Relaxed surfaces of La27Te7As22 (C2/m)

Miller indices refer to the conventional cell with roughly a = 74.2 Å, b = 4.4 Å, c = 10.8 Å, beta = 95.8°. A slab's termination, or an adsorbate's site, needn't be the most stable one. Unless it was free, the lattice is the bulk crystal's, which may come from another functional.

A (100) slab (22 As, 27 La and 7 Te atoms), relaxed in r2SCAN+rVV10:
56
Lattice="4.4094 0 0 0 10.7813 0 0 0 51.4192" pbc="T T F"
Te 0 1.794 7.865
La 2.205 0.19 9.266
Te 2.205 5.493 9.276
La 0 3.645 10.474
Te 0 8.96 10.482
As 2.205 1.776 11.829
La 2.205 7.093 11.92
La 0 0.054 13.153
As 0 5.366 13.151
La 2.205 3.584 14.358
As 2.205 9.004 14.382
As 0 1.813 15.64
La 0 7.2 15.63
La 2.205 0.021 16.892
As 2.205 5.407 16.889
La 0 3.619 18.122
As 0 9.013 18.15
As 2.205 1.831 19.407
La 2.205 7.226 19.368
La 0 0.038 20.632
As 0 5.423 20.632
La 2.205 3.665 21.875
As 2.205 9.03 21.937
La 0 7.166 23.079
As 0 1.883 23.156
La 2.205 0.201 24.332
As 2.205 5.445 24.454
La 0 3.639 25.71
Te 0 9.03 25.71
As 2.205 1.833 26.966
La 2.205 7.077 27.087
La 0 0.111 28.34
As 0 5.395 28.264
La 2.205 3.613 29.544
As 2.205 9.029 29.482
As 0 1.855 30.788
La 0 7.24 30.787
As 2.205 5.447 32.012
La 2.205 0.051 32.051
La 0 3.658 33.297
As 0 9.046 33.27
As 2.205 1.871 34.53
La 2.205 7.257 34.527
La 0 0.078 35.789
As 0 5.464 35.779
As 2.205 9.055 37.037
La 2.205 3.694 37.061
As 0 1.912 38.269
La 0 7.224 38.266
La 2.205 0.185 39.499
As 2.205 5.502 39.59
La 0 3.632 40.945
Te 0 9.099 40.938
Te 2.205 1.784 42.143
La 2.205 7.088 42.153
Te 0 5.484 43.554

A (11 1 -2) slab (88 As, 108 La and 28 Te atoms), relaxed in r2SCAN+rVV10 with the first 112 atoms held:
224
Lattice="13.9287 0 0 -4.1903 40.4801 0 0 0 25.3353" pbc="T T F"
La 11.041 22.515 10.936
Te -0.044 21.005 11.039
As 4.137 22.452 11.019
La 1.411 23.91 11.045
As 8.316 23.895 10.998
La 5.536 25.238 11.027
As -1.406 25.26 11.037
As 2.772 26.643 11.043
La 9.737 26.633 11.048
La 5.45 39.144 10.977
As 6.943 0.001 11.083
La 0.061 0.096 11.115
La 4.168 1.403 11.09
As 11.152 1.356 11.129
As 1.411 2.782 11.124
La 8.37 2.778 11.121
As 5.588 4.132 11.143
La 12.547 4.164 11.125
La 2.807 5.535 11.144
La -0.003 13.862 11.147
Te 11.124 15.227 11.146
La 4.127 15.28 11.094
Te 1.357 16.787 11.059
La 2.849 19.632 11.125
Te 9.782 19.685 11.073
La 6.98 21.05 11.072
La -0.013 28.016 11.055
As 6.949 28.013 11.054
As -2.792 29.4 11.066
La 4.17 29.376 11.075
La 8.359 30.748 11.094
As 1.389 30.779 11.076
La -1.394 32.133 11.098
As 5.566 32.13 11.095
La 2.809 33.509 11.129
As 9.753 33.556 11.09
La 6.916 34.816 11.104
As 0.034 34.911 11.136
As 4.186 36.319 11.107
La 1.393 37.696 11.11
Te 8.358 37.696 11.11
As -1.4 39.073 11.112
As 9.769 5.512 11.153
As 0.028 6.899 11.165
La 6.989 6.896 11.164
As 4.204 8.269 11.176
La 11.169 8.279 11.171
La 1.441 9.674 11.192
As 8.383 9.652 11.182
La 5.566 11.002 11.174
As 12.59 11.016 11.221
As 2.84 12.46 11.2
Te 7.021 13.907 11.18
Te 5.62 18.125 11.16
La -2.663 36.248 11.242
La 9.864 12.397 11.283
La 6.848 0.056 14.093
As 1.345 23.844 14.135
La 8.249 23.907 14.053
As 5.524 25.287 14.114
La 2.744 26.63 14.143
As 4.151 1.393 14.2
La 11.198 1.488 14.231
As 8.361 2.748 14.246
La 1.376 2.795 14.207
La 5.579 4.17 14.238
As 12.548 4.174 14.24
La 9.755 5.556 14.241
La 1.336 16.672 14.21
Te -1.435 18.179 14.175
La 0.058 21.024 14.241
Te 6.99 21.077 14.189
La 4.188 22.442 14.188
Te 11.093 22.397 14.155
La -1.381 25.302 14.161
As 9.731 26.652 14.154
As -0.019 28.035 14.16
La 6.945 28.025 14.164
La -2.804 29.408 14.171
As 4.157 29.405 14.17
La 1.378 30.768 14.191
As 8.345 30.792 14.183
La 5.567 32.14 14.211
As -1.403 32.171 14.192
As 2.774 33.522 14.211
La 9.743 33.525 14.214
La 0.017 34.901 14.245
As 6.961 34.948 14.206
La 4.124 36.208 14.22
As 1.395 37.711 14.224
La -1.399 39.088 14.226
Te 5.566 39.088 14.226
As 9.737 40.465 14.228
As 2.796 5.524 14.26
La 0.015 6.928 14.261
As 6.977 6.904 14.269
La 4.198 8.288 14.28
As 11.165 8.291 14.281
As 1.413 9.661 14.292
La 8.377 9.671 14.287
As 5.591 11.044 14.298
La 12.578 11.066 14.308
La 2.774 12.394 14.29
As 9.798 12.408 14.337
As 0.048 13.852 14.317
Te 4.229 15.299 14.296
La 11.134 15.254 14.263
Te 8.332 16.619 14.263
Te 2.828 19.517 14.276
As -2.758 36.303 14.252
La 7.073 13.789 14.399
La 8.474 37.64 14.358
Te -1.632 19.008 6.445
Te 8.235 16.788 7.344
Te 2.745 19.72 7.845
La -0.134 21.236 7.781
Te -2.79 36.327 7.796
Te 9.827 12.368 7.943
Te 4.23 15.273 7.897
La 9.717 19.672 7.934
La 8.219 37.773 7.942
As 4.19 1.395 8.031
Te 0.098 13.679 7.967
La 7.085 13.903 8.01
La 5.624 18.313 7.986
As 6.898 21.11 7.972
La 4.2 22.578 8.04
As 11.064 22.63 7.98
La 8.323 23.879 7.996
As 1.373 23.956 7.979
La -1.424 25.297 8.04
As 5.549 25.308 7.988
La 2.763 26.673 8.032
As 9.72 26.689 7.993
As -0.013 28.069 8.008
As 4.17 29.437 8.015
As 8.338 30.787 8.025
As -1.396 32.199 8.038
As 2.817 33.554 8.049
As 6.97 34.968 8.041
As 1.387 37.708 8.05
As 5.543 39.1 7.977
La 6.946 0.014 8.077
La 11.154 1.406 8.132
As 8.368 2.736 8.067
La 1.402 2.782 8.119
La 5.591 4.141 8.147
As 12.557 4.116 8.073
As 2.816 5.5 8.087
As 6.987 6.85 8.1
As 11.175 8.207 8.123
As 1.482 9.579 8.138
As 5.666 11.044 8.118
La 6.954 28.024 8.061
La -2.79 29.397 8.071
La 1.389 30.781 8.09
La 5.566 32.149 8.093
La 9.696 33.434 8.121
La 0.126 34.87 8.142
La 4.161 36.304 8.12
La -1.337 39.201 8.142
As 9.735 40.451 8.053
La 9.773 5.492 8.152
La 0.04 6.867 8.171
La 4.231 8.252 8.171
La 8.357 9.546 8.19
La 12.659 10.893 8.184
La 2.881 12.31 8.162
La 9.756 26.757 17.145
La 0.024 0 17.215
La 4.059 1.434 17.194
La 8.418 2.87 17.214
La 12.548 4.155 17.243
La 2.796 5.523 17.245
La 1.304 23.994 17.173
As -1.481 25.26 17.218
La 5.454 25.411 17.151
As 2.703 26.725 17.197
La -0.046 28.052 17.164
As 6.938 28.097 17.212
La 4.145 29.437 17.164
As -2.802 29.454 17.236
As 1.369 30.804 17.248
La 8.341 30.812 17.183
La -1.406 32.163 17.189
La 2.783 33.522 17.216
La 6.959 34.897 17.204
La 1.332 37.583 17.193
As 11.143 1.335 17.294
As 1.368 2.75 17.286
As 5.581 4.105 17.297
As 9.776 5.517 17.31
As 0.015 6.867 17.32
La 6.975 6.907 17.264
As 4.198 8.235 17.328
La 11.16 8.28 17.274
La 1.422 9.631 17.303
As 8.394 9.615 17.342
La 5.609 11.007 17.296
As 12.565 10.995 17.347
La 9.79 12.425 17.34
La -0.015 13.726 17.296
La -1.439 17.99 17.349
La 11.028 22.401 17.325
As 5.557 32.188 17.262
As 9.746 33.568 17.269
As -0.005 34.909 17.304
La -2.761 36.29 17.259
As 4.188 36.333 17.282
As -1.392 39.076 17.286
As 2.812 12.348 17.357
As 7.049 13.674 17.356
As 11.216 15.194 17.363
La 8.397 16.632 17.401
Te -0.045 21.031 17.438
Te 4.087 22.625 17.368
Te 8.287 23.936 17.392
As 8.381 37.684 17.358
La 5.704 39.011 17.394
Te 1.44 16.583 17.49
Te 2.785 40.457 17.539
La 4.319 15.068 17.554
Te 9.879 19.516 17.991
Te 5.817 17.296 18.89

A (51-3) slab (88 As, 108 La and 28 Te atoms), relaxed in r2SCAN+rVV10 with the first 87 atoms held:
224
Lattice="17.0653 0 0 6.2641 37.1973 0 0 0 27.6872" pbc="T T F"
As 16.499 6.576 11.758
Te 14.755 18.243 11.792
La 10.24 31.057 11.786
La 2.275 5.356 11.892
La 17.586 16.86 11.932
As 13.078 29.844 11.916
As 5.115 4.063 12.034
La 15.916 28.592 12.05
La 8.001 2.931 12.214
Te 3.452 15.591 12.184
As 18.758 27.351 12.189
As 10.798 1.562 12.311
La 4.518 26.081 12.31
La 6.342 14.186 12.401
As 7.357 24.874 12.44
La 13.647 0.314 12.46
As 9.136 12.952 12.479
La 10.151 23.64 12.518
La 11.975 11.745 12.609
As 22.761 36.264 12.608
As 14.8 10.475 12.73
Te 13.042 22.234 12.735
La 8.493 34.895 12.705
La 17.643 9.234 12.869
As 11.379 33.763 12.885
As 3.416 7.982 13.004
La 15.973 20.966 12.987
La 14.219 32.469 13.027
La 6.253 6.769 13.133
Te 18.804 19.583 13.127
As 17.059 31.249 13.161
As 9.102 5.517 13.281
La 19.899 29.976 13.3
La 11.922 4.275 13.392
Te 7.37 16.951 13.356
As 5.672 28.747 13.432
As 14.757 3.005 13.524
La 10.227 15.714 13.512
La 0.462 1.825 13.568
La 8.517 27.497 13.575
As 13.117 14.427 13.714
As 11.36 26.256 13.715
Te 3.406 0.471 13.844
La 15.911 13.108 13.803
La 14.229 25.032 13.884
As 18.78 11.884 13.973
As 17.024 23.713 13.973
La 4.559 10.643 14.113
La 12.613 36.315 14.119
La 19.914 22.426 14.175
As 15.384 35.135 14.163
As 7.404 9.393 14.255
Te 5.705 21.189 14.331
La 18.219 33.865 14.296
La 10.241 8.164 14.387
As 21.039 32.624 14.406
As 13.081 6.891 14.526
Te 11.337 18.557 14.56
La 6.822 31.371 14.554
La 15.922 5.671 14.66
La 14.168 17.174 14.7
As 9.66 30.158 14.684
As 1.697 4.377 14.802
La 12.498 28.907 14.818
La 4.583 3.245 14.982
Te 17.099 15.906 14.952
As 15.34 27.665 14.957
As 7.38 1.876 15.079
La 18.166 26.395 15.078
La 10.229 0.628 15.228
As 5.718 13.266 15.247
La 2.924 14.5 15.169
As 21.004 25.188 15.208
La 6.733 23.954 15.286
La 8.557 12.059 15.377
As 19.343 36.578 15.376
As 11.382 10.789 15.498
Te 9.624 22.549 15.503
La 22.14 35.209 15.473
La 14.225 9.548 15.637
As 7.961 34.078 15.653
As 17.063 8.296 15.771
La 12.555 21.28 15.755
La 10.801 32.784 15.795
La 2.835 7.083 15.901
Te 15.386 19.897 15.895
As 13.642 31.564 15.929
Te 14.778 13.973 7.555
La 17.564 14.963 8.183
As 3.248 14.03 8.362
As 8.656 11.354 8.537
La 5.896 12.585 8.46
La 19.808 35.792 8.623
La 11.499 10.138 8.745
As 22.374 34.646 8.692
As 14.338 8.882 8.829
Te 18.307 17.912 8.937
La 8.131 33.426 8.909
La 17.143 7.681 9.046
As 10.875 32.102 8.975
As 2.907 6.368 9.111
La 13.745 30.939 9.218
La 5.744 5.189 9.325
Te 7.027 15.332 9.33
La 4.224 16.67 9.34
As 16.52 29.641 9.263
As 8.556 3.891 9.391
As 14.153 1.253 9.51
Te 8.968 22.735 9.504
As 5.1 27.126 9.528
La 19.376 28.441 9.477
La 11.307 2.705 9.619
Te 5.198 19.749 9.563
La 9.804 13.828 9.667
As 10.828 24.648 9.73
La 7.856 25.914 9.701
La 15.367 11.473 9.781
Te 16.427 22.003 9.827
La 0.027 0.022 9.853
As 12.466 12.567 9.855
La 13.618 23.493 9.932
As 9.133 35.994 9.885
As 18.215 10.172 10.007
La 11.911 34.578 10.1
La 3.959 8.857 10.235
La 19.374 20.735 10.221
As 14.818 33.485 10.165
As 6.805 7.65 10.296
As 20.457 30.914 10.447
La 17.613 32.115 10.413
As 12.49 5.126 10.541
La 9.63 6.404 10.506
La 13.768 15.205 10.53
Te 11.01 16.623 10.537
As 9.057 28.375 10.725
La 6.205 29.608 10.668
As 1.095 2.665 10.778
La 15.288 3.889 10.755
Te 6.831 0.211 10.922
La 3.832 1.482 10.895
La 2.357 12.741 10.996
As 16.689 14.181 10.989
As 14.71 25.863 10.968
La 11.84 27.198 10.98
As 5.19 11.583 11.14
As 18.802 34.874 11.214
La 8.014 10.3 11.296
As 20.397 23.313 11.284
La 17.6 24.663 11.282
As 10.841 9.068 11.436
La 6.108 22.194 11.398
La 15.97 35.997 11.396
La 21.651 33.541 11.478
La 13.673 7.839 11.565
As 7.406 32.317 11.554
As 5.668 5.83 16.114
La 16.475 30.322 16.135
As 19.302 29.071 16.248
La 8.495 4.581 16.253
La 6.969 15.945 16.288
As 11.312 3.298 16.372
La 12.538 13.476 16.405
As 9.744 14.828 16.401
La 5.059 27.847 16.395
La 14.122 2.099 16.53
As 7.886 26.552 16.545
Te 17.085 0.738 16.7
La 18.299 10.939 16.706
As 15.436 12.285 16.721
As 13.452 23.956 16.698
La 10.718 25.4 16.692
La 9.247 36.659 16.802
As 11.971 35.474 16.883
La 6.874 8.526 17.023
As 4.021 9.77 16.958
La 14.875 34.243 16.962
Te 19.131 21.514 17.148
As 17.651 33.041 17.121
As 9.693 7.237 17.231
La 16.373 22.934 17.161
La 20.484 31.762 17.195
La 12.535 6.01 17.292
As 6.267 30.481 17.379
As 15.364 4.726 17.487
La 10.766 17.406 17.467
La 9.112 29.283 17.453
La 1.161 3.564 17.609
As 11.927 27.964 17.677
As 3.936 2.145 17.782
La 16.523 14.654 17.755
As 17.676 25.572 17.83
La 6.809 0.924 17.857
Te 13.713 16.136 17.859
La 14.775 26.667 17.904
La 5.222 12.223 17.987
As 19.323 13.484 17.96
La 20.336 24.311 18.021
Te 7.875 18.387 18.124
As 15.903 36.836 18.07
La 10.77 9.697 18.215
As 7.972 11.017 18.154
Te 4.079 15.407 18.186
La 18.894 35.584 18.169
La 8.85 21.47 18.349
As 21.654 34.213 18.257
As 13.613 8.512 18.407
Te 6.049 22.807 18.354
La 7.325 32.945 18.363
La 16.409 7.214 18.485
La 12.998 30.458 18.641
As 10.187 31.756 18.57
As 2.205 6.052 18.693
Te 11.833 20.227 18.748
La 4.979 4.695 18.783
La 18.643 28.003 18.941
As 15.809 29.247 18.859
La 10.485 2.226 19.046
As 7.747 3.501 18.973
La 7.18 25.555 19.227
As 21.486 26.779 19.15
As 9.827 24.106 19.324
Te 13.397 1.196 19.521
La 12.577 23.176 19.507
Te 15.367 24.158 20.129

A (901) slab (88 As, 108 La and 28 Te atoms), relaxed in r2SCAN+rVV10 with the first 112 atoms held:
224
Lattice="4.4094 0 0 0 127.736 0 0 0 31.3216" pbc="T T F"
As 2.205 2.193 14.04
Te 2.205 59.349 14.028
La 0 65.995 14
La 0 0.078 14.053
La 0 4.354 14.085
As 2.205 6.534 14.067
La 0 8.72 14.087
As 2.205 10.906 14.094
La 0 13.069 14.133
As 2.205 15.27 14.149
As 2.205 19.617 14.14
La 0 61.552 14.062
As 2.205 63.83 14.083
As 2.205 68.208 14.055
La 0 70.395 14.076
As 2.205 72.589 14.09
La 0 74.762 14.116
As 2.205 76.963 14.107
La 0 79.134 14.143
As 2.205 81.348 14.118
As 2.205 85.727 14.141
La 0 92.324 14.059
La 0 123.143 14.061
Te 2.205 125.466 14.13
La 0 17.425 14.15
La 0 21.669 14.152
Te 2.205 24.059 14.16
La 0 26.448 14.169
As 2.205 28.5 14.181
La 0 30.693 14.171
As 2.205 32.848 14.172
La 0 35.049 14.188
As 2.205 37.212 14.227
La 0 39.398 14.234
La 0 43.763 14.236
Te 2.205 50.387 14.191
Te 2.205 54.963 14.154
La 0 87.927 14.16
As 2.205 90.126 14.18
As 2.205 94.506 14.203
La 0 96.72 14.178
As 2.205 98.891 14.214
La 0 101.092 14.205
As 2.205 103.264 14.231
La 0 105.458 14.245
As 2.205 112.024 14.238
Te 2.205 120.89 14.167
As 2.205 41.584 14.254
As 2.205 45.924 14.281
La 0 48.039 14.268
La 0 52.711 14.26
La 0 83.529 14.262
As 2.205 107.646 14.266
La 0 109.858 14.321
La 0 114.302 14.259
Te 2.205 116.505 14.293
La 2.205 6.524 17.119
Te 0 127.613 17.148
La 2.205 2.08 17.182
As 0 4.358 17.202
As 0 8.736 17.175
La 2.205 10.924 17.195
As 0 13.118 17.21
La 2.205 15.29 17.235
As 0 17.491 17.227
As 0 21.876 17.237
La 2.205 32.853 17.179
La 2.205 63.671 17.181
Te 0 65.995 17.249
La 2.205 68.343 17.173
As 0 70.458 17.159
La 2.205 72.619 17.204
As 0 74.798 17.186
La 2.205 76.984 17.206
As 0 79.17 17.214
La 2.205 19.662 17.263
As 0 26.256 17.26
La 2.205 28.455 17.28
As 0 30.655 17.3
As 0 35.034 17.323
La 2.205 37.248 17.298
As 0 39.419 17.333
La 2.205 41.62 17.325
Te 0 61.419 17.287
La 2.205 81.333 17.252
As 0 83.534 17.268
La 2.205 85.689 17.27
As 0 87.882 17.259
La 2.205 89.934 17.272
Te 0 92.323 17.28
La 2.205 94.713 17.288
As 0 96.765 17.301
La 2.205 98.957 17.29
As 0 101.112 17.292
La 2.205 103.313 17.308
As 0 105.476 17.347
Te 0 118.651 17.311
Te 0 123.228 17.273
La 2.205 24.058 17.381
As 0 43.793 17.35
La 2.205 45.987 17.365
As 0 48.174 17.386
La 2.205 50.387 17.441
As 0 52.552 17.358
La 2.205 54.83 17.378
Te 0 57.033 17.413
La 2.205 107.662 17.354
As 0 109.848 17.374
La 2.205 112.028 17.356
As 0 114.188 17.401
La 2.205 116.304 17.387
La 2.205 120.975 17.379
As 2.205 77.051 7.9
La 0 83.611 7.895
Te 2.205 107.399 7.949
As 2.205 81.421 7.965
As 2.205 85.745 7.988
As 2.205 90.112 8.007
As 2.205 94.453 8.034
La 0 75.177 8.075
La 0 79.309 8.059
La 0 87.977 8.05
La 0 92.309 8.054
La 0 96.63 8.108
As 2.205 98.759 8.079
La 0 100.92 8.134
As 2.205 103.026 8.105
La 0 105.178 8.093
Te 0 57.347 10.198
As 0 74.718 10.912
As 0 17.523 11.013
La 2.205 24.108 11.02
La 2.205 59.611 10.97
As 0 61.73 10.974
As 0 66.049 10.978
As 0 70.395 10.986
As 0 79.109 11.015
Te 0 83.554 11.023
As 0 87.981 11.042
As 0 92.322 11.038
Te 0 109.827 11.013
Te 0 114.302 11.019
As 0 21.917 11.067
As 0 26.26 11.098
As 0 30.642 11.116
As 0 34.997 11.147
Te 0 47.99 11.12
Te 0 52.912 11.053
La 2.205 55.089 11.067
La 2.205 63.865 11.069
La 2.205 68.203 11.061
La 2.205 72.494 11.128
La 2.205 76.947 11.088
La 2.205 81.184 11.078
La 2.205 85.927 11.079
La 2.205 90.166 11.078
La 2.205 94.503 11.086
As 0 96.659 11.116
La 2.205 98.833 11.13
As 0 101.001 11.141
La 2.205 103.16 11.148
As 0 105.355 11.14
La 2.205 107.469 11.094
La 2.205 15.615 11.239
La 2.205 19.779 11.167
La 2.205 28.497 11.17
La 2.205 32.849 11.175
La 2.205 37.189 11.218
As 0 39.321 11.188
La 2.205 41.499 11.248
As 0 43.608 11.206
La 2.205 45.779 11.212
La 2.205 112.196 11.255
As 2.205 89.623 20.138
La 0 4.177 20.189
La 0 70.582 20.233
As 2.205 72.726 20.227
La 0 74.857 20.189
As 2.205 76.99 20.25
La 0 79.148 20.22
La 0 8.9 20.346
As 2.205 11.006 20.287
La 0 13.205 20.295
As 2.205 15.348 20.286
La 0 17.523 20.302
As 2.205 19.687 20.306
As 2.205 28.364 20.316
La 0 35.272 20.291
La 0 39.514 20.317
La 0 43.815 20.34
Te 2.205 68.357 20.306
As 2.205 81.265 20.282
La 0 83.454 20.277
As 2.205 85.505 20.292
La 0 87.762 20.314
Te 2.205 2.069 20.416
Te 2.205 6.54 20.417
La 0 21.856 20.353
As 2.205 24.025 20.357
La 0 26.233 20.4
As 2.205 37.325 20.37
As 2.205 41.64 20.389
As 2.205 45.983 20.416
La 0 48.147 20.386
La 0 52.502 20.377
La 0 61.29 20.377
Te 2.205 63.47 20.381
La 0 30.494 20.504
Te 2.205 32.95 20.51
As 2.205 50.33 20.452
As 2.205 54.649 20.462
La 0 56.762 20.472
Te 2.205 59.034 21.232
La 2.205 11.16 23.347
As 0 13.288 23.33
La 2.205 15.41 23.296
La 2.205 19.674 23.321
As 0 30.098 23.32
As 0 17.531 23.353
As 0 21.781 23.385
La 2.205 23.955 23.376
As 0 25.999 23.411
La 2.205 28.241 23.436
Te 0 8.928 23.479

A (71-2) slab (88 As, 108 La and 28 Te atoms), relaxed in r2SCAN+rVV10 with the first 132 atoms held:
224
Lattice="13.9287 0 0 1.3932 38.2077 0 0 0 31.98" pbc="T T F"
As 6.977 7.313 12.19
La 13.944 7.337 12.186
As 2.772 27.313 12.228
La 9.737 27.303 12.231
La 4.198 8.677 12.427
As 11.165 8.679 12.429
As 6.949 28.663 12.462
La 13.916 28.666 12.463
As 1.413 10.029 12.663
La 8.377 10.04 12.66
La 4.17 30.005 12.705
As 11.137 30.03 12.7
As 5.591 11.393 12.894
La 12.578 11.412 12.908
As 1.389 31.389 12.934
La 8.359 31.355 12.948
La 2.774 12.726 13.107
As 9.798 12.732 13.156
As 5.566 32.718 13.174
La 12.535 32.722 13.177
La 7.073 14.084 13.442
As 13.977 14.16 13.371
La 2.809 34.074 13.432
As 9.753 34.126 13.401
La 11.134 15.552 13.547
Te 4.229 15.591 13.587
La 6.916 35.367 13.621
La 1.336 16.96 13.726
As 13.962 35.456 13.667
Te 8.332 16.899 13.769
Te 12.494 18.452 13.937
As 4.186 36.849 13.869
La 11.266 36.758 13.99
La 0 0 14.096
Te 6.964 0 14.096
La 4.056 1.45 14.202
As 11.136 1.358 14.323
Te 2.828 19.756 14.255
Te 6.99 21.309 14.423
As 1.36 2.752 14.525
La 13.986 21.248 14.466
La 8.406 2.841 14.571
Te 11.093 22.617 14.605
La 4.188 22.656 14.645
As 5.569 4.082 14.791
La 12.513 4.134 14.76
As 1.345 24.048 14.821
La 8.249 24.124 14.75
La 2.787 5.486 15.015
As 9.756 5.489 15.018
As 5.524 25.475 15.036
La 12.548 25.482 15.085
La 6.963 6.852 15.244
As 13.933 6.818 15.258
La 2.744 26.795 15.284
As 9.731 26.815 15.298
As 4.185 8.178 15.492
La 11.152 8.203 15.488
La 6.945 28.168 15.532
As 13.909 28.178 15.529
La 1.406 9.542 15.729
As 8.373 9.544 15.731
As 4.157 29.529 15.763
La 11.124 29.531 15.765
La 5.585 10.905 15.961
As 12.55 10.894 15.964
La 1.378 30.87 16.006
As 8.345 30.895 16.002
As 2.799 12.258 16.196
La 9.786 12.278 16.209
La 5.567 32.221 16.249
As 12.526 32.254 16.236
La 13.911 13.591 16.409
As 7.006 13.597 16.457
As 2.774 33.583 16.475
La 9.743 33.587 16.479
La 4.281 14.949 16.743
As 11.185 15.025 16.672
La 13.946 34.939 16.734
As 6.961 34.991 16.703
La 8.342 16.417 16.848
Te 1.437 16.456 16.888
La 4.124 36.232 16.923
La 12.472 17.825 17.027
As 11.171 36.321 16.969
Te 5.54 17.764 17.07
Te 9.702 19.317 17.238
As 1.395 37.714 17.171
La 8.474 37.623 17.292
Te 4.173 0.865 17.398
La 11.137 0.865 17.398
La 1.265 2.315 17.503
As 8.344 2.223 17.624
Te 13.965 20.621 17.557
Te 4.198 22.174 17.725
As 12.497 3.617 17.826
La 11.195 22.113 17.768
La 5.615 3.706 17.873
La 1.396 23.521 17.947
Te 8.301 23.482 17.907
As 2.777 4.947 18.092
La 9.721 4.999 18.062
As 12.482 24.913 18.123
La 5.457 24.989 18.052
As 6.964 6.355 18.32
La 13.924 6.351 18.317
As 2.732 26.34 18.338
La 9.756 26.347 18.387
La 4.172 7.717 18.546
As 11.141 7.684 18.559
As 6.939 27.68 18.599
La 13.881 27.66 18.586
As 1.393 9.043 18.794
La 8.36 9.068 18.789
La 4.153 29.033 18.834
As 11.117 29.043 18.831
As 5.581 10.409 19.032
La 12.543 10.407 19.031
As 1.366 30.394 19.065
La 8.333 30.396 19.066
La 2.793 11.77 19.263
As 9.758 11.76 19.266
La 12.515 31.735 19.308
As 5.553 31.76 19.303
La 6.994 13.143 19.511
As 13.936 13.123 19.497
As 9.734 33.119 19.538
La 2.775 33.086 19.551
La 11.119 14.456 19.71
As 4.214 14.463 19.759
As 13.911 34.448 19.777
La 6.952 34.452 19.78
Te 12.103 20.937 6.129
La 9.621 21.49 7.805
Te 2.685 21.119 7.943
La 13.811 22.568 8.045
As 6.974 22.738 8.39
La 4.201 23.791 8.601
As 11.065 24.003 8.558
As 1.345 25.229 8.778
La 8.303 25.294 8.789
As 5.511 26.604 9.027
La 12.527 26.549 9.072
La 2.759 27.861 9.259
As 9.739 27.971 9.266
La 6.936 29.223 9.521
As 13.917 29.277 9.483
As 4.161 30.614 9.711
La 11.15 30.575 9.753
As 8.334 31.94 9.94
La 1.395 31.907 9.993
La 5.565 33.253 10.218
As 12.536 33.329 10.183
As 2.818 34.65 10.412
La 9.697 34.52 10.458
As 6.971 36.042 10.632
Te 11.141 37.42 10.609
Te 1.665 17.455 10.716
Te 9.737 20.43 10.71
La 14.057 35.926 10.709
La 4.163 37.338 10.92
La 6.828 0.607 10.983
La 2.692 20.258 10.975
As 13.925 0.531 11.085
As 4.151 1.91 11.239
Te 13.842 21.719 11.234
La 7.015 21.941 11.271
La 11.202 1.983 11.415
La 11.043 23.245 11.417
As 8.345 3.229 11.535
As 4.15 23.141 11.548
La 1.367 3.264 11.56
As 12.542 4.64 11.732
La 5.574 4.627 11.839
La 1.411 24.602 11.758
As 8.315 24.624 11.779
As 2.788 5.963 11.974
La 9.75 5.989 12.049
La 5.519 25.947 11.982
As 12.524 25.936 12.027
La 11.161 35.82 19.936
La 1.479 15.802 20.041
As 8.379 15.906 19.986
As 4.183 35.843 19.993
La 15.253 37.107 20.08
La 5.485 17.196 20.175
Te 12.602 17.345 20.296
As 8.373 37.171 20.273
As 11.137 0.347 20.415
La 9.733 18.669 20.393
La 4.305 0.279 20.512
La 8.366 1.745 20.572
Te 6.842 20.01 20.618
La 12.401 3.159 20.782
Te 2.701 18.639 20.807
Te 1.386 1.668 20.891
As 5.557 3.049 20.871
Te 10.944 21.598 20.94
La 2.832 4.568 21.034
As 9.708 4.441 21.093
La 8.142 22.673 21.184
La 6.963 5.827 21.272
As 13.922 5.774 21.325
La 11.136 7.167 21.494
As 4.189 7.164 21.569
La 1.388 8.516 21.735
As 8.358 8.498 21.802
As 12.531 9.826 22.031
La 5.583 9.862 21.966
La 9.767 11.196 22.216
As 2.803 11.184 22.272
La 13.926 12.51 22.428
As 6.984 12.548 22.505
La 4.22 13.841 22.705
As 11.152 13.898 22.75
La 8.345 15.205 22.885
As 1.437 15.093 22.961
As 5.616 16.636 23.318
La 12.647 16.479 23.428
Te 9.773 18.032 23.631
La 2.735 17.612 23.693
La 6.963 19.312 23.679
Te 7.094 22.36 23.997
Te 14.188 18.263 25.341
